Relaxed surfaces of TcRePb2O6 (Imma)

Miller indices refer to the conventional cell with roughly a = 7.4 Å, b = 7.4 Å, c = 10.4 Å. A slab's termination, or an adsorbate's site, needn't be the most stable one. Unless it was free, the lattice is the bulk crystal's, which may come from another functional.

A (010) slab (48 O, 16 Pb, 8 Re and 8 Tc atoms, net moment 3.5 μB), relaxed in r2SCAN with the first 32 atoms held:
80
Lattice="7.4077 0 0 0 10.3756 0 0 0 29.1825" pbc="T T F"
O 5.106 6.528 11.374
O 6.006 9.036 11.374
Pb 5.556 2.594 12.699
Re 1.852 7.782 12.742
O 0 0.765 12.758
Pb 1.852 2.594 12.818
O 3.704 4.423 12.758
O 0 7.097 12.758
Re 5.556 7.782 12.775
O 3.704 8.467 12.758
O 2.302 6.528 14.142
O 5.222 6.451 14.131
O 1.402 9.036 14.142
O 5.89 9.113 14.131
Pb 3.741 0 14.591
Tc 7.405 0 14.591
Tc 3.707 5.188 14.591
Pb 7.371 5.188 14.591
O 1.402 1.34 15.04
O 2.302 3.848 15.04
O 5.89 1.263 15.051
O 5.222 3.925 15.051
O 3.704 1.909 16.424
Re 1.852 2.594 16.44
Re 5.556 2.594 16.408
O 0 3.279 16.424
O 3.704 5.952 16.424
Pb 1.852 7.782 16.364
O 0 9.611 16.424
Pb 5.556 7.782 16.484
O 6.006 1.34 17.808
O 5.106 3.848 17.808
Pb 0.013 5.05 7.429
O 1.985 1.2 7.536
O 5.453 1.179 7.589
O 2.092 3.975 7.741
O 5.338 3.97 7.759
O 0.014 2.961 8.699
Re 1.858 2.31 8.795
Re 5.571 2.322 8.821
Tc 3.708 4.027 8.921
O 3.728 5.948 9.049
Pb 1.78 7.941 9.17
Pb 5.605 7.985 9.217
O 7.391 9.443 9.158
O 3.706 1.907 9.507
O 1.427 1.282 10.339
O 2.197 3.927 10.339
O 6.019 1.329 10.388
O 5.206 3.91 10.359
Pb 0.048 5.206 10.919
Tc 0.01 10.358 10.88
Tc 3.692 5.245 10.959
Pb 3.676 10.367 11.008
O 2.179 6.506 11.243
O 1.519 9.077 11.275
O 1.525 1.319 17.94
O 2.185 3.889 17.907
Tc 0.012 0.057 18.223
Pb 0.028 5.179 18.175
Pb 3.655 0.018 18.264
Tc 3.694 5.17 18.302
O 2.277 6.47 18.844
O 5.093 6.517 18.794
O 1.507 9.115 18.843
O 5.906 9.098 18.824
O 7.406 7.095 19.676
Pb 1.924 2.753 20.012
Pb 5.507 2.797 19.965
O 3.721 4.255 20.025
O 7.383 0.76 20.133
Tc 7.404 9.214 20.261
Re 1.846 7.498 20.387
Re 5.54 7.51 20.362
O 3.69 8.148 20.484
O 1.612 9.162 21.442
O 5.773 9.157 21.423
O 1.719 6.388 21.646
O 5.659 6.367 21.594
Pb 3.691 10.238 21.754

A (010) slab (48 O, 16 Pb, 8 Re and 8 Tc atoms, net moment 4.3 μB), relaxed in r2SCAN with the first 28 atoms held:
80
Lattice="7.4077 0 0 0 10.3756 0 0 0 27.8694" pbc="T T F"
O 1.518 1.263 12.358
O 6.006 1.34 12.369
O 5.106 3.848 12.369
O 2.186 3.925 12.358
Tc 0.003 0 12.818
Pb 3.667 0 12.818
Pb 0.037 5.188 12.818
Tc 3.701 5.188 12.818
O 2.186 6.451 13.278
O 5.106 6.528 13.267
O 6.006 9.036 13.267
O 1.518 9.113 13.278
Pb 5.556 2.594 14.591
Re 1.852 7.782 14.635
O 0 0.765 14.651
Pb 1.852 2.594 14.711
O 3.704 4.423 14.651
O 0 7.097 14.651
Re 5.556 7.782 14.667
O 3.704 8.467 14.651
O 2.302 6.528 16.035
O 5.222 6.451 16.024
O 1.402 9.036 16.035
O 5.89 9.113 16.024
Pb 3.741 0 16.484
Tc 7.405 0 16.484
Tc 3.707 5.188 16.484
Pb 7.371 5.188 16.484
Pb 1.852 2.594 6.614
Pb 5.556 2.594 7.363
O 0.185 1.341 7.466
O 3.519 3.847 7.466
O 0 7.331 7.784
O 3.704 8.233 7.784
Re 1.852 7.782 7.854
Re 5.556 7.782 7.856
O 2.267 6.06 8.144
O 5.097 6.056 8.112
O 1.437 9.503 8.144
O 6.014 9.507 8.112
Tc 0.034 0.262 9.041
Tc 3.67 4.926 9.041
Pb 3.672 0.219 9.108
Pb 0.032 4.969 9.108
O 5.881 1.337 9.581
O 5.23 3.851 9.581
O 1.553 1.276 9.696
O 2.151 3.911 9.696
O 3.711 5.912 10.876
Pb 1.852 7.782 10.915
O 7.4 9.652 10.876
O 3.709 1.946 10.983
Re 1.852 2.594 11.027
Re 5.556 2.594 11.032
O 7.403 3.241 10.983
Pb 5.556 7.782 10.963
O 5.912 1.331 16.879
O 5.2 3.857 16.879
O 1.309 1.319 17.108
O 2.395 3.869 17.108
Pb 5.556 7.782 18.114
O 3.818 6.017 18.331
Pb 1.852 7.782 18.334
O 7.293 9.546 18.331
Re 1.852 2.594 18.438
Re 5.556 2.594 18.363
O 3.694 1.725 18.482
O 0.01 3.463 18.482
O 6.162 1.281 19.558
O 4.95 3.907 19.558
Tc 0.168 0.016 19.999
Tc 3.536 5.171 19.999
O 1.817 6.098 19.969
O 1.886 9.466 19.969
O 1.359 1.503 20.112
O 2.345 3.685 20.112
Pb 3.471 0.575 20.523
Pb 0.233 4.613 20.523
O 4.282 5.86 21.329
O 6.829 9.704 21.329

A (011) slab (48 O, 16 Pb, 8 Re and 8 Tc atoms), relaxed in r2SCAN:
80
Lattice="7.4077 0 0 0 12.7044 0 0 0 26.5926" pbc="T T F"
Pb 2.146 7.102 7.548
Pb 5.732 1.285 7.57
Pb 0.014 4.118 7.569
O 1.525 9.606 8.287
O 5.769 9.756 8.313
O 0.056 12.352 8.328
O 3.697 5.97 8.436
O 5.252 3.34 8.494
O 2.055 3.433 8.518
Tc 7.387 10.542 8.589
O 5.953 1.254 9.841
O 2.158 7.608 9.84
O 7.383 3.75 9.892
O 5.129 7.722 10.036
O 3.68 10.045 9.999
O 1.423 1.294 10.076
Re 1.888 3.108 10.244
Re 5.52 3.207 10.322
Pb 0.045 6.307 10.304
Tc 3.728 6.351 10.296
Re 1.811 9.543 10.29
Re 5.54 9.519 10.272
Pb 3.71 12.616 10.255
Tc 0.032 12.639 10.355
O 3.68 2.631 10.612
O 2.221 5.023 10.721
O 5.115 4.999 10.684
O 5.829 11.427 10.716
O 7.385 8.887 10.841
O 1.525 11.415 10.854
O 6.003 2.817 12.082
O 1.364 2.985 12.114
O 7.375 0.417 12.236
O 2.22 9.232 12.179
O 5.181 9.272 12.214
O 3.654 6.799 12.285
Pb 1.852 5.208 13.167
Pb 7.359 8.506 13.211
Tc 7.374 2.105 13.322
Tc 3.67 8.469 13.305
Pb 1.82 11.641 13.32
Pb 5.524 11.637 13.306
Pb 3.657 2.068 13.414
Pb 5.557 5.364 13.458
O 7.358 3.775 14.342
O 1.478 1.301 14.413
O 5.923 1.342 14.447
O 3.671 10.157 14.392
O 5.067 7.589 14.514
O 2.3 7.757 14.548
O 3.682 1.688 15.785
O 5.229 11.863 15.772
O 1.411 5.575 15.943
O 5.924 5.55 15.906
O 2.125 11.851 15.911
O 7.384 7.942 16.014
Re 5.515 1.031 16.337
Tc 0.024 4.223 16.331
Pb 3.749 4.265 16.321
Re 1.815 7.366 16.304
Tc 3.736 10.639 16.272
Re 1.836 1.055 16.354
Re 5.591 7.465 16.381
Pb 0.007 10.663 16.37
O 7.384 0.529 16.627
O 1.425 2.853 16.59
O 5.127 9.28 16.551
O 3.679 6.825 16.735
O 5.861 2.966 16.787
O 2.248 9.32 16.787
Tc 3.683 0.033 18.038
O 5.76 7.139 18.108
O 1.545 7.235 18.131
O 7.402 4.604 18.191
O 2.066 0.82 18.313
O 5.229 0.968 18.34
O 3.76 10.927 18.299
Pb 5.854 3.47 19.08
Pb 3.72 6.456 19.057
Pb 2.031 9.288 19.058

A (101) slab (48 O, 16 Pb, 8 Re and 8 Tc atoms), relaxed in r2SCAN with the first 34 atoms held:
80
Lattice="7.3312 0 0 0 12.7486 0 0 0 25.1738" pbc="T T F"
O 6.871 1.91 10.882
O 1.833 5.752 10.939
O 3.206 8.284 10.882
O 5.498 12.126 10.939
O 4.114 1.905 11.021
O 0.449 8.279 11.021
Tc 0 0.002 11.381
Pb 1.893 3.187 11.384
Re 5.515 3.187 11.384
Tc 0 6.373 11.386
Tc 3.666 6.376 11.381
Re 1.849 9.561 11.384
Pb 5.558 9.561 11.384
Tc 3.666 12.747 11.386
O 4.114 4.469 11.746
O 0.449 10.843 11.746
O 1.833 0.622 11.828
O 5.498 6.997 11.828
O 6.871 4.465 11.885
O 3.206 10.839 11.885
O 6.882 0.276 13.303
O 5.498 2.669 13.289
O 3.217 6.65 13.303
O 1.833 9.043 13.289
O 4.125 0.146 13.353
O 0.46 6.52 13.353
Pb 1.773 1.035 14.398
Re 5.482 1.035 14.398
Pb 0 4.244 14.368
Pb 3.666 4.201 14.428
Re 1.816 7.409 14.398
Pb 5.439 7.409 14.398
Pb 0 10.575 14.428
Pb 3.666 10.618 14.368
O 1.847 0.497 7.278
O 4.133 4.515 7.272
O 5.513 6.872 7.278
O 0.468 10.889 7.272
O 6.831 4.533 7.425
O 3.165 10.907 7.425
Re 5.395 5.352 8.142
Re 1.729 11.726 8.142
Pb 7.179 2.23 8.475
Pb 1.666 5.389 8.536
Pb 3.513 8.604 8.475
Pb 5.332 11.763 8.536
Pb 3.641 2.081 8.557
Pb 7.306 8.455 8.557
O 5.509 3.667 9.447
O 4.186 6.072 9.445
O 6.91 6.161 9.444
O 1.843 10.041 9.447
O 0.521 12.446 9.444
O 3.244 12.535 9.444
O 3.985 1.928 15.409
O 0.32 8.302 15.409
O 1.787 5.771 15.542
O 5.452 12.146 15.542
O 6.856 1.832 15.589
O 3.191 8.206 15.589
O 3.239 4.054 16.992
O 6.904 10.428 16.992
O 1.817 1.604 17.255
Tc 3.712 2.084 17.338
O 0.457 4.054 17.347
O 5.483 7.978 17.256
Tc 0.046 8.458 17.338
O 4.123 10.428 17.347
Tc 7.274 2.095 17.422
Pb 5.604 5.218 17.436
Re 1.883 5.384 17.378
Tc 3.609 8.469 17.423
Pb 1.938 11.592 17.436
Re 5.548 11.758 17.377
O 4.122 0.243 17.77
O 5.474 2.785 17.837
O 0.456 6.618 17.77
O 1.808 9.159 17.836
O 6.806 0.241 17.972
O 3.14 6.615 17.973

A (112) slab (72 O, 24 Pb, 12 Re and 12 Tc atoms), relaxed in r2SCAN with the first 40 atoms held:
120
Lattice="10.4221 0 0 0.1081 14.7059 0 0 0 26.8764" pbc="T T F"
O 5.966 5.539 12.207
O 6.02 12.892 12.207
Pb 10.353 0.014 12.266
O 4.53 1.79 12.267
O 8.47 1.793 12.264
Pb 0.026 3.679 12.277
Tc 5.213 3.662 12.294
O 1.877 5.409 12.336
Re 5.25 7.328 12.304
Pb 10.407 7.367 12.266
O 4.584 9.143 12.267
O 8.524 9.146 12.264
Pb 0.08 11.032 12.277
Tc 5.267 11.015 12.294
O 1.931 12.762 12.336
Re 5.304 14.681 12.304
O 3.899 4.133 13.716
O 3.922 6.897 13.7
O 3.953 11.486 13.716
O 3.976 14.25 13.7
O 6.387 0.398 13.762
O 6.5 3.277 13.757
O 6.441 7.751 13.762
O 6.554 10.629 13.757
Tc 7.787 1.812 14.136
Re 2.594 5.499 14.126
Tc 7.841 9.165 14.136
Re 2.648 12.852 14.126
Pb 2.552 1.795 14.152
Pb 7.859 5.46 14.164
Pb 2.606 9.148 14.152
Pb 7.913 12.813 14.164
O 9.079 0.351 14.511
O 9.133 7.704 14.511
O 9.102 3.232 14.613
O 1.289 4.084 14.568
O 1.402 6.954 14.555
O 9.156 10.585 14.613
O 1.343 11.437 14.568
O 1.456 14.307 14.555
O 0.068 3.62 7.018
O 0.121 10.972 7.018
O 6.909 1.798 8.698
Re 0.107 3.53 8.704
O 6.964 9.151 8.698
Re 0.161 10.883 8.704
Pb 5.17 0.155 8.78
Pb 5.375 3.595 8.83
O 2.263 6.559 8.836
Pb 5.224 7.508 8.78
Pb 5.429 10.948 8.83
O 2.317 13.912 8.836
O 0.679 1.721 8.901
O 0.733 9.073 8.901
O 10.012 5.383 9.057
O 10.066 12.736 9.057
Tc 0.453 7.139 9.232
Tc 0.507 14.492 9.232
O 9.031 3.204 9.815
O 1.581 3.97 9.776
O 9.085 10.557 9.815
O 1.635 11.323 9.776
O 8.984 0.376 9.907
O 9.039 7.729 9.907
Re 7.786 1.728 10.369
Pb 2.796 1.915 10.429
Pb 7.896 5.453 10.405
Tc 2.627 5.583 10.419
Re 7.84 9.081 10.369
Pb 2.85 9.268 10.429
Pb 7.95 12.806 10.405
Tc 2.681 12.936 10.419
O 6.433 0.372 10.816
O 6.548 3.255 10.827
O 3.961 4.107 10.783
O 6.487 7.725 10.816
O 6.602 10.608 10.827
O 4.015 11.46 10.783
O 3.973 6.948 10.876
O 4.027 14.301 10.876
Pb 5.404 0.028 16.013
O 0.808 1.809 16.014
O 6.968 1.792 15.952
Pb 5.43 3.569 15.953
Re 10.394 3.628 15.991
O 3.241 5.479 15.978
Tc 10.392 7.341 15.959
Pb 5.458 7.381 16.013
O 7.022 9.145 15.952
O 0.862 9.162 16.014
Pb 5.484 10.922 15.953
Re 10.448 10.981 15.991
O 3.295 12.832 15.978
Tc 10.446 14.694 15.959
O 9.707 5.483 16.067
O 9.761 12.836 16.067
O 8.996 0.58 17.294
O 9.041 3.239 17.35
O 9.05 7.933 17.294
O 9.095 10.592 17.35
O 1.343 3.914 17.475
O 1.284 7.008 17.497
O 1.397 11.267 17.475
O 1.338 14.361 17.497
Tc 2.39 5.494 17.64
Tc 2.444 12.847 17.64
Pb 2.365 1.761 17.74
Pb 2.419 9.114 17.74
Pb 7.996 5.225 17.889
Pb 8.05 12.578 17.889
Re 7.778 1.755 18.08
O 6.661 3.216 18.146
Re 7.832 9.108 18.08
O 6.715 10.569 18.146
O 6.508 0.532 18.23
O 6.562 7.885 18.23
O 3.516 5.543 18.9
O 3.57 12.896 18.9
O 8.431 1.806 19.649
O 8.485 9.159 19.649
